Relaxed point defects in Mn2AlSc3O8 (P21/m)

Each is one defect in a periodic cell, named by the atoms that it adds and removes. Nearby atoms may have rearranged, and its site needn't be the most stable one. Unless it was free, the lattice is the bulk crystal's, which may come from another functional.

One O vacancy (Al8Mn16O63Sc24), relaxed in r2SCAN+U:
111
Lattice="-9.0151 -6.0719 -0.051 -9.0151 6.0719 -0.0577 8.9536 -12.1378 -10.8009" pbc="T T T"
O -3.514 -14.431 -10.676
O -3.515 -11.381 -10.689
O -3.514 -8.332 -10.681
O 5.493 -11.382 -10.609
O -0.818 -14.417 -9.917
O -0.821 -11.38 -9.936
O -0.818 -8.343 -9.92
O -0.814 -5.308 -9.916
Al -5.17 -11.383 -9.773
Al -5.181 -8.347 -9.778
Al 3.827 -11.383 -9.712
Sc -8.273 -9.861 -9.682
Al 3.834 -8.347 -9.722
Sc 0.716 -12.898 -9.642
Sc 0.717 -9.861 -9.644
Sc 0.742 -6.825 -9.629
Mn -2.449 -12.901 -9.427
Mn -2.449 -9.864 -9.428
Mn 6.57 -9.867 -9.372
Mn -2.445 -6.826 -9.427
O -6.95 -11.379 -9.341
O -6.959 -8.328 -9.303
O 2.052 -11.379 -9.209
O 2.057 -8.358 -9.249
O -4.655 -9.863 -8.75
O -4.654 -12.901 -8.748
O 4.326 -9.862 -8.67
O -4.689 -6.83 -8.727
O -8.791 -9.869 -7.695
O 0.19 -9.856 -7.664
O -8.826 -6.837 -7.72
O 0.225 -6.824 -7.642
O -2.613 -11.382 -7.474
O -11.618 -8.353 -7.521
O -2.603 -8.339 -7.467
O -2.613 -5.31 -7.48
Mn -6.822 -6.843 -6.999
Mn 2.194 -9.855 -6.945
Sc -3.892 -12.905 -6.801
Mn -6.889 -9.92 -6.813
Sc -3.893 -9.858 -6.803
Sc -3.883 -6.828 -6.789
Mn 2.126 -6.774 -6.76
Sc -3.882 -3.791 -6.79
Sc -9.721 -8.347 -6.677
Sc -0.714 -5.31 -6.667
Sc -0.708 -11.382 -6.646
Sc -0.705 -8.345 -6.625
O -5.335 -11.381 -6.358
O -5.304 -5.31 -6.352
O -5.308 -2.275 -6.353
O -5.308 -8.344 -6.35
O -7.832 -8.344 -5.563
O -7.835 -5.31 -5.594
O 1.184 -8.349 -5.508
O -10.249 -6.826 -5.327
O -1.201 -6.806 -5.265
O -10.249 -3.792 -5.33
O -1.199 -3.815 -5.268
O -3.819 -9.866 -4.622
O -3.801 -6.829 -4.618
O -3.801 -3.788 -4.619
O -3.82 -0.75 -4.627
Sc -5.221 -8.344 -4.157
Sc -8.378 -6.814 -4.221
Sc -5.211 -5.309 -4.151
Sc -8.377 -3.806 -4.223
Sc -5.222 -2.274 -4.162
Sc -8.393 -0.799 -4.159
Sc -5.222 0.763 -4.152
Sc 0.622 -3.75 -4.103
Mn -11.298 -5.3 -3.918
Mn -2.264 -5.3 -3.894
Mn -11.322 -2.277 -3.876
Mn -2.312 -2.249 -3.81
O -6.462 -6.826 -3.398
O -6.462 -3.791 -3.399
O -6.471 -0.758 -3.391
O 2.544 -3.788 -3.334
O -9.246 -5.309 -3.196
O -0.207 -5.31 -3.158
O -9.264 -2.304 -3.193
O -0.249 -2.244 -3.138
O -4.316 -5.309 -2.273
O -13.313 -2.278 -2.337
O -4.296 -2.268 -2.284
O -4.318 0.763 -2.267
O -11.103 -3.804 -1.758
O -11.099 -0.763 -1.778
O -2.083 -3.792 -1.723
O -2.088 -0.754 -1.707
Mn -6.636 -5.31 -1.483
Mn -15.655 -2.271 -1.543
Mn -6.642 -2.278 -1.489
Mn -6.633 0.762 -1.501
Al -12.873 -3.794 -1.254
Al -12.87 -0.754 -1.272
Sc -9.783 -5.314 -1.231
Al -3.855 -3.791 -1.215
Sc -9.799 -2.286 -1.222
Sc -0.783 -2.271 -1.166
Al -3.858 -0.752 -1.201
Sc -9.795 0.758 -1.247
O -8.277 -0.761 -0.958
O -8.276 2.278 -0.96
O -8.268 -6.834 -0.938
O -8.268 -3.793 -0.94
O -14.523 -0.77 -0.389
O -5.508 -3.778 -0.334
O -5.519 -0.753 -0.324
O -5.519 2.275 -0.325
